Relaxed point defects in Tm2MgS4 (Fd-3m)

Each is one defect in a periodic cell, named by the atoms that it adds and removes. Nearby atoms may have rearranged, and its site needn't be the most stable one. Unless it was free, the lattice is the bulk crystal's, which may come from another functional.

Tm in place of one S atom (Mg8S31Tm17, charge +5), loosely relaxed in r2SCAN:
56
Lattice="0 11.0037 0 -11.0037 0 0 0 0 11.0037" pbc="T T T"
S -10.887 2.705 0.111
S -2.764 5.542 0.067
S -5.477 8.076 0.059
S -8.352 10.993 0.055
S -8.183 5.256 0.157
Mg -9.996 6.782 1.012
Mg -4.254 1.292 1.317
Tm -8.351 10.542 2.648
S -10.942 10.988 2.649
Tm -0.377 2.546 2.706
Tm -2.713 5.482 2.714
S -2.749 8.123 2.685
Tm -5.365 8.245 2.721
S -5.721 10.864 2.749
S -2.886 2.801 2.793
S -10.847 5.252 2.814
S -5.463 5.465 2.762
S -8.234 7.941 2.761
Tm -8.063 5.381 2.931
Mg -1.37 9.588 4.164
S -0.088 2.766 5.325
S -8.248 10.859 5.279
Mg -5.599 5.068 5.394
S -2.856 5.401 5.435
S -5.588 8.13 5.406
S -5.471 2.632 5.533
Tm -2.795 2.633 5.52
S -8.241 5.458 5.539
S -10.934 8.076 5.514
Tm -5.541 10.959 5.457
S -2.866 10.987 5.519
Tm -0.111 5.421 5.602
Tm -8.271 8.24 5.625
Mg -9.679 1.293 6.743
Mg -4.013 7.058 6.986
S -8.211 2.803 8.117
S -5.564 5.401 8.138
S -5.479 10.981 8.134
Tm -5.483 2.627 8.207
S -2.826 2.678 8.178
S -10.928 5.541 8.231
S -8.313 8.123 8.241
Tm -0.012 8.292 8.198
Tm -2.771 11 8.229
Tm -8.284 5.481 8.287
S -0.067 10.964 8.257
S -2.646 8.348 8.35
Mg -1.385 4.051 9.61
Mg -6.84 9.586 9.631
Tm -8.292 2.553 10.626
Tm -0.078 0.031 10.921
S -5.676 2.765 10.913
Tm -5.392 5.421 10.881
S -0.136 8.398 10.856
S -2.742 10.961 10.933
Tm -2.793 8.288 10.985

Tm in place of one S atom (Mg8S31Tm17, charge +2, atomic moments summing to 0.6 μB), relaxed in r2SCAN:
56
Lattice="0 11.0037 0 -11.0037 0 0 0 0 11.0037" pbc="T T T"
Tm -2.763 8.243 -0.001
Tm -0.06 10.946 0.014
Mg -4.17 1.373 1.331
Mg -9.633 6.836 1.331
Tm -0.026 2.706 2.61
Tm -2.749 5.462 2.622
S -5.442 5.564 2.602
Tm -5.544 8.257 2.622
Tm -8.299 10.981 2.609
S -10.977 0.028 2.671
S -2.853 8.153 2.663
S -2.694 2.773 2.757
S -0.049 5.395 2.76
S -8.233 8.312 2.757
S -5.611 10.957 2.76
Mg -1.417 9.589 4.047
Mg -5.676 5.337 5.035
Tm -8.133 2.872 5.084
S -8.214 0.084 5.371
S -5.471 2.749 5.433
Tm -2.695 2.678 5.416
S -10.922 2.792 5.371
S -2.871 5.41 5.373
S -8.257 5.535 5.433
Tm -0.079 5.531 5.42
S -5.596 8.132 5.373
Tm -8.328 8.311 5.416
Tm -5.474 10.927 5.42
S -2.821 0.018 5.52
S -10.988 8.185 5.521
Mg -9.844 1.16 6.984
Mg -4.022 6.982 6.974
S -8.221 2.785 8.009
S -5.508 0.033 8.093
S -2.819 2.68 8.098
S -5.592 5.415 8.1
S -10.973 5.498 8.093
S -8.326 8.188 8.098
Tm -5.475 2.709 8.201
Tm -8.298 5.531 8.202
Tm -0.012 8.179 8.244
Tm -2.827 10.994 8.244
S -2.671 8.335 8.332
S -0.167 10.839 8.349
Mg -1.401 4.103 9.57
Mg -6.903 9.606 9.569
Tm -8.295 2.711 10.858
S -5.625 2.785 10.86
S -8.221 5.381 10.86
Tm -5.527 5.479 10.924
S -0.075 8.26 10.921
S -2.746 10.93 10.921
S -8.352 0.054 10.958
S -10.952 2.654 10.958
S -2.85 5.536 10.961
S -5.47 8.157 10.961

Tm in place of one S atom (Mg8S31Tm17, charge +4, atomic moments summing to 0.5 μB), loosely relaxed in r2SCAN:
56
Lattice="0 11.0037 0 -11.0037 0 0 0 0 11.0037" pbc="T T T"
S -2.789 5.551 0.038
S -5.485 8.085 0.045
S -8.358 10.983 0.046
S -10.935 2.708 0.059
S -8.19 5.342 0.107
Mg -9.926 6.897 1.069
Mg -4.207 1.322 1.353
S -10.954 10.986 2.643
Tm -0.136 2.597 2.708
S -5.476 5.444 2.744
Tm -2.697 5.451 2.682
S -2.776 8.112 2.678
Tm -5.403 8.224 2.713
Tm -8.346 10.612 2.66
S -5.692 10.859 2.749
S -2.729 2.785 2.769
S -10.89 5.347 2.805
S -8.217 7.926 2.778
Tm -8.106 5.191 2.893
Mg -1.382 9.584 4.135
S -8.249 10.852 5.31
S -0.073 2.774 5.366
Mg -5.63 5.049 5.372
S -2.872 5.392 5.41
S -5.591 8.106 5.404
Tm -5.55 10.94 5.448
S -5.468 2.612 5.529
Tm -2.777 2.625 5.485
S -8.259 5.441 5.521
S -10.946 8.085 5.509
S -2.871 10.979 5.513
Tm -0.125 5.427 5.582
Tm -8.277 8.222 5.597
Mg -9.645 1.322 6.791
Mg -4.015 7.03 6.983
S -5.589 5.391 8.124
S -5.483 10.973 8.127
Tm -2.775 0.001 8.222
Tm -5.513 2.619 8.22
S -2.844 2.675 8.154
S -10.96 5.55 8.209
S -8.319 8.105 8.222
Tm -0.011 8.295 8.191
S -0.079 10.963 8.246
S -8.229 2.778 8.275
Tm -8.317 5.445 8.305
S -2.656 8.348 8.341
Mg -1.408 4.049 9.59
Mg -6.867 9.584 9.617
S -0.152 8.403 10.845
Tm -0.08 0.049 10.918
Tm -8.288 2.592 10.869
S -5.632 2.774 10.925
Tm -5.414 5.428 10.875
S -2.751 10.961 10.92
Tm -2.805 8.293 10.986

Mg in place of one S atom (Mg9S31Tm16, charge +2), loosely relaxed in r2SCAN:
56
Lattice="0 11.0037 0 -11.0037 0 0 0 0 11.0037" pbc="T T T"
S -8.322 0.051 0.044
S -10.953 2.679 0.04
Tm -2.741 8.262 0.013
Mg -4.185 1.338 1.328
Mg -9.667 6.825 1.328
S -10.96 0.041 2.674
Tm -0.121 2.696 2.698
S -5.532 5.475 2.703
Tm -2.791 5.469 2.662
Tm -5.53 8.215 2.667
S -2.848 8.151 2.689
Tm -8.302 10.898 2.704
S -2.752 2.784 2.766
S -0.092 5.386 2.782
S -8.22 8.263 2.763
S -5.616 10.909 2.781
Mg -7.697 3.432 3.53
Mg -1.401 9.601 4.099
Mg -5.7 5.283 5.259
S -0.102 2.786 5.384
S -8.288 5.434 5.429
S -2.888 5.414 5.403
S -5.588 8.114 5.403
S -8.22 10.897 5.388
S -2.861 0.014 5.539
S -5.55 2.71 5.45
Tm -2.796 2.679 5.455
Tm -0.069 5.469 5.462
S -10.985 8.14 5.537
Tm -8.318 8.206 5.453
Tm -5.536 10.95 5.459
Mg -9.671 1.334 6.826
Mg -4 7.009 7.01
S -5.457 0.007 8.135
S -2.861 2.7 8.132
S -5.594 5.409 8.109
S -10.993 5.544 8.135
S -8.298 8.134 8.131
Tm -5.541 2.676 8.207
Tm -8.326 5.454 8.205
Tm -2.744 0.024 8.253
S -8.235 2.767 8.275
Tm -10.974 8.257 8.252
S -0.059 10.941 8.287
S -2.637 8.362 8.35
Mg -1.4 4.095 9.595
Mg -6.906 9.603 9.596
Tm -8.293 2.71 10.915
S -5.615 2.794 10.896
S -8.209 5.39 10.894
Tm -5.525 5.476 10.948
S -0.056 8.295 10.936
S -2.708 10.946 10.938
S -2.852 5.551 10.999
S -5.451 8.149 11.001
Tm -0.019 10.984 10.974

Tm in place of one Mg atom (Mg15S64Tm33, charge +1), relaxed in r2SCAN:
112
Lattice="-11.0037 0 11.0037 0 11.0037 11.0037 -11.0037 11.0037 0" pbc="T T T"
Tm -0.058 2.74 2.739
S -5.441 5.562 2.691
Tm -8.263 10.945 2.74
S -10.948 11.058 2.69
S -2.714 2.814 2.813
S -8.189 8.29 2.813
Mg -6.877 4.126 4.126
Mg -12.378 9.629 4.13
S -2.714 5.439 5.438
S -5.564 8.289 5.439
S -8.186 10.952 5.435
S -11.054 13.821 5.435
Tm -11 5.509 5.509
Tm -0.059 5.513 5.513
Tm -8.259 8.25 5.509
Tm -5.49 10.945 5.513
Tm -16.497 11.006 5.509
Tm -13.757 13.747 5.509
S -5.441 2.69 5.561
S -8.312 5.562 5.562
S -10.946 8.195 5.561
S -13.811 11.061 5.562
Mg -4.122 6.881 6.881
Mg -9.635 12.371 6.884
Tm -8.259 5.509 8.249
S -10.946 5.562 8.195
S -8.312 8.195 8.195
S -16.445 11.061 8.195
S -5.441 11.058 8.198
Tm -16.498 13.747 8.249
S -13.811 13.694 8.195
S -10.949 16.565 8.198
S -8.19 2.814 8.289
S -5.564 5.439 8.289
S -13.695 8.312 8.312
Tm -11.005 8.255 8.254
S -2.692 8.311 8.311
Tm -0.003 8.256 8.255
S -11.063 10.944 8.312
Tm -13.752 11.001 8.255
Tm -2.747 11 8.256
Tm -5.49 13.744 8.311
S -8.186 13.821 8.304
Tm -8.263 16.517 8.311
Mg -12.379 4.131 9.628
Mg -17.876 9.629 9.628
Mg -6.881 9.629 9.628
Mg -12.379 15.126 9.628
Tm -8.264 2.739 10.944
Tm -5.49 5.513 10.944
S -11.063 8.312 10.944
S -13.694 10.944 10.944
S -2.692 10.944 10.945
S -11.062 19.315 10.945
S -8.186 5.436 10.951
Tm -16.498 5.509 11.007
Tm -13.752 8.255 11.001
Tm -2.748 8.255 11
Tm -11.005 11.001 11.001
Tm -0.003 11 11
Tm -8.259 13.747 11.006
S -16.571 13.82 10.952
S -5.564 13.817 10.967
S -8.189 16.443 10.967
S -10.949 2.691 11.058
S -13.811 5.562 11.061
S -16.445 8.195 11.061
S -5.442 8.198 11.058
S -19.316 11.058 11.058
S -8.312 11.061 11.061
S -10.946 13.695 11.061
S -13.809 16.565 11.058
Mg -9.635 6.884 12.371
Mg -15.122 12.371 12.372
Mg -4.121 12.374 12.375
Mg -9.632 17.885 12.375
Tm -13.758 5.509 13.747
Tm -16.497 8.25 13.747
S -13.811 8.195 13.695
Tm -5.49 8.311 13.743
Tm -8.259 11.007 13.747
S -10.945 11.061 13.694
S -19.353 13.655 13.656
Tm -11 13.747 13.747
S -8.312 13.694 13.694
Tm -13.695 16.516 13.743
S -16.405 16.603 13.655
S -13.808 19.201 13.695
S -11.055 5.436 13.82
S -8.186 8.303 13.821
S -16.571 10.952 13.82
S -5.564 10.966 13.817
S -13.703 13.82 13.821
S -11.04 16.443 13.817
Mg -12.379 9.629 15.126
Tm -17.881 15.133 15.13
S -8.189 10.967 16.442
S -11.04 13.817 16.443
S -13.702 16.439 16.439
S -16.571 19.307 16.439
Tm -8.264 8.312 16.517
Tm -13.696 13.744 16.517
S -10.949 8.198 16.565
S -13.809 11.058 16.566
S -16.408 13.656 16.603
S -19.356 16.603 16.605
Mg -9.632 12.374 17.885
Mg -15.122 17.888 17.888
S -13.809 13.695 19.202
S -19.316 19.202 19.202
S -11.062 10.945 19.315
S -16.571 16.44 19.308

Mg in place of one Tm atom (Mg17S64Tm31, charge -1), relaxed in r2SCAN:
112
Lattice="-11.0037 0 11.0037 0 11.0037 11.0037 -11.0037 11.0037 0" pbc="T T T"
Mg 0 0 0
Tm -5.502 5.502 0
S -10.962 11.045 2.646
Tm -0.023 2.7 2.701
S -5.438 5.565 2.695
Tm -8.303 10.98 2.701
S -2.711 2.814 2.815
S -8.19 8.292 2.814
Mg -6.876 4.128 4.128
Mg -12.357 9.65 4.102
S -2.691 5.448 5.448
S -5.554 8.311 5.449
S -8.195 10.948 5.426
S -11.058 13.812 5.426
Tm -5.501 0 5.502
Tm -11.003 5.502 5.502
Tm 0.001 5.501 5.502
Tm -8.251 8.263 5.502
Tm -5.502 11.003 5.502
Tm -13.744 13.755 5.503
S -5.438 2.695 5.565
S -8.309 5.565 5.565
S -10.944 8.195 5.56
S -13.812 11.063 5.56
Mg -4.108 6.894 6.895
Mg -9.632 12.375 6.858
S -10.943 5.56 8.195
Tm -10.997 8.249 8.25
S -8.303 8.198 8.198
Tm -13.758 11.01 8.249
S -16.447 11.063 8.195
S -5.425 11.059 8.195
S -13.808 13.703 8.198
S -10.947 16.581 8.195
S -8.189 2.814 8.292
S -5.555 5.448 8.312
Tm -8.251 5.503 8.263
S -13.693 8.314 8.315
S -2.678 8.325 8.325
S -11.064 10.943 8.312
Tm -5.502 13.744 8.252
Tm -16.504 13.755 8.263
S -8.197 13.808 8.304
Tm -8.262 16.503 8.251
Mg -6.857 9.632 9.632
Mg -12.375 15.15 9.632
Mg -12.357 4.102 9.65
Mg -17.905 9.65 9.65
S -8.195 5.425 10.948
S -11.063 8.311 10.944
S -13.696 10.943 10.943
S -16.582 13.812 10.948
S -5.559 13.812 10.944
S -8.194 16.447 10.943
S -10.963 2.646 11.046
Tm -8.304 2.7 10.981
Tm -5.501 5.501 11.004
Tm -13.757 8.249 11.01
S -19.361 11.044 11.046
Tm -11.003 11.003 11.004
S -2.646 10.962 10.963
Tm -8.249 13.757 10.997
Tm -13.702 19.307 11.026
S -11.044 19.36 10.963
S -13.813 5.56 11.064
S -16.447 8.194 11.064
S -5.424 8.195 11.059
S -8.311 11.064 11.064
S -10.943 13.696 11.064
S -13.812 16.582 11.059
Mg -9.631 6.856 12.376
Mg -15.149 12.375 12.375
Mg -4.101 12.357 12.358
Mg -9.649 17.904 12.358
S -13.809 8.198 13.704
Tm -5.502 8.251 13.744
S -10.943 11.063 13.696
S -19.328 13.681 13.683
S -8.314 13.693 13.693
Tm -13.756 16.504 13.745
S -16.451 16.558 13.696
S -13.817 19.192 13.715
S -11.059 5.426 13.813
Tm -13.744 5.503 13.756
Tm -16.505 8.263 13.756
S -8.198 8.303 13.81
S -16.581 10.948 13.812
S -5.56 10.943 13.813
Tm -8.249 10.997 13.758
S -13.703 13.808 13.81
Tm -11.009 13.757 13.758
S -11.063 16.446 13.813
Mg -17.898 15.112 15.113
Mg -12.375 9.632 15.15
S -8.194 10.943 16.447
S -11.063 13.812 16.447
S -13.698 16.441 16.442
S -16.568 19.312 16.443
Tm -8.263 8.25 16.505
Tm -13.756 13.744 16.505
S -10.948 8.195 16.582
S -13.812 11.059 16.582
S -16.452 13.695 16.559
S -19.315 16.558 16.559
Mg -9.649 12.357 17.906
Mg -15.13 17.879 17.88
S -13.817 13.714 19.194
S -19.295 19.192 19.193
Tm -13.703 11.026 19.308
S -16.568 16.442 19.313
Tm -21.984 19.307 19.308
S -11.044 10.962 19.361

One Mg vacancy (Mg15S64Tm32, charge -2), relaxed in r2SCAN:
111
Lattice="-11.0037 0 11.0037 0 11.0037 11.0037 -11.0037 11.0037 0" pbc="T T T"
S -5.442 5.56 2.691
S -10.961 11.045 2.686
S -2.687 2.807 2.804
Tm -2.745 5.492 2.759
S -8.196 8.315 2.804
Tm -5.511 8.257 2.76
Mg -6.876 4.128 4.125
Mg -12.377 9.63 4.125
S -2.688 5.447 5.444
S -5.555 8.315 5.445
S -8.196 10.934 5.445
S -11.072 13.811 5.445
Tm -2.746 2.762 5.489
Tm -8.24 8.258 5.489
S -5.443 2.694 5.558
S -8.309 5.56 5.559
S -10.939 8.191 5.559
S -13.816 11.067 5.559
Mg -4.127 6.875 6.873
Mg -9.607 12.4 6.856
S -10.939 5.562 8.188
Tm -10.998 8.25 8.248
S -8.31 8.191 8.188
Tm -13.757 11.009 8.247
S -5.437 11.045 8.21
S -16.445 11.067 8.188
S -13.815 13.697 8.188
S -10.962 16.57 8.211
S -8.196 2.807 8.313
Tm -5.511 2.762 8.255
S -5.556 5.447 8.313
Tm -8.241 5.492 8.256
S -13.697 8.311 8.307
S -2.691 8.313 8.309
S -11.059 10.948 8.308
S -8.196 13.811 8.321
Mg -12.377 4.128 9.626
Mg -17.879 9.63 9.627
Mg -6.876 9.63 9.626
Mg -12.377 15.131 9.627
S -8.195 5.447 10.933
S -11.058 8.31 10.946
S -13.696 10.948 10.945
S -2.691 10.947 10.943
S -16.559 13.811 10.932
S -5.555 13.81 10.94
S -8.196 16.451 10.941
S -11.06 19.316 10.944
Tm -11.002 0.002 11.002
S -10.962 2.689 11.042
Tm -13.757 8.25 11.006
S -5.437 8.214 11.042
Tm -2.75 8.254 11.002
S -19.318 11.045 11.043
Tm -10.998 11.008 11.006
Tm -8.24 13.766 10.998
Tm -5.511 16.495 10.998
S -13.793 16.57 11.042
S -13.816 5.561 11.065
S -16.445 8.191 11.065
S -8.31 11.067 11.065
Tm -19.261 13.749 11.057
S -10.939 13.697 11.064
Tm -16.497 16.514 11.055
Mg -9.606 6.858 12.398
Mg -15.148 12.4 12.397
Mg -4.127 12.382 12.38
Mg -9.624 17.879 12.38
S -19.367 13.642 13.641
S -16.389 16.619 13.639
S -13.816 8.191 13.694
Tm -19.261 11.057 13.747
S -10.939 11.067 13.694
Tm -21.951 13.749 13.747
S -8.308 13.698 13.695
Tm -13.805 16.514 13.746
Tm -16.497 19.204 13.746
S -13.793 19.218 13.689
S -11.072 5.447 13.809
S -8.196 8.324 13.809
S -16.56 10.934 13.808
S -5.556 10.943 13.808
Tm -8.241 11.001 13.763
S -13.682 13.811 13.808
Tm -11.005 13.766 13.764
S -11.063 16.451 13.808
Mg -12.378 9.63 15.128
S -8.196 10.943 16.448
S -11.064 13.81 16.449
S -13.683 16.451 16.448
S -16.56 19.328 16.448
Tm -5.511 11.001 16.493
Tm -16.497 11.058 16.51
Tm -13.808 13.749 16.51
Tm -21.953 16.514 16.511
Tm -11.006 16.495 16.493
Tm -19.262 19.204 16.511
S -10.963 8.214 16.567
S -13.794 11.045 16.567
S -16.392 13.643 16.616
S -19.369 16.619 16.619
Mg -9.624 12.382 17.877
Mg -15.149 17.861 17.859
Tm -16.497 13.749 19.2
S -13.793 13.693 19.215
Tm -19.262 16.514 19.203
S -19.318 19.218 19.215
Tm -11.002 8.254 19.255
S -11.061 10.947 19.313
Tm -13.753 11.005 19.254
S -16.56 16.451 19.325
